Relaxed crystal structures

PtTe2 (R-3m), no spin, relaxed in r2SCAN+D4:
{"group": "R-3m", "cell": {"a": 3.974, "c": 17.987}, "sites": [["Pt", "3a", 0, 0, 0], ["Te", "6c", 0, 0, 0.2554]]}
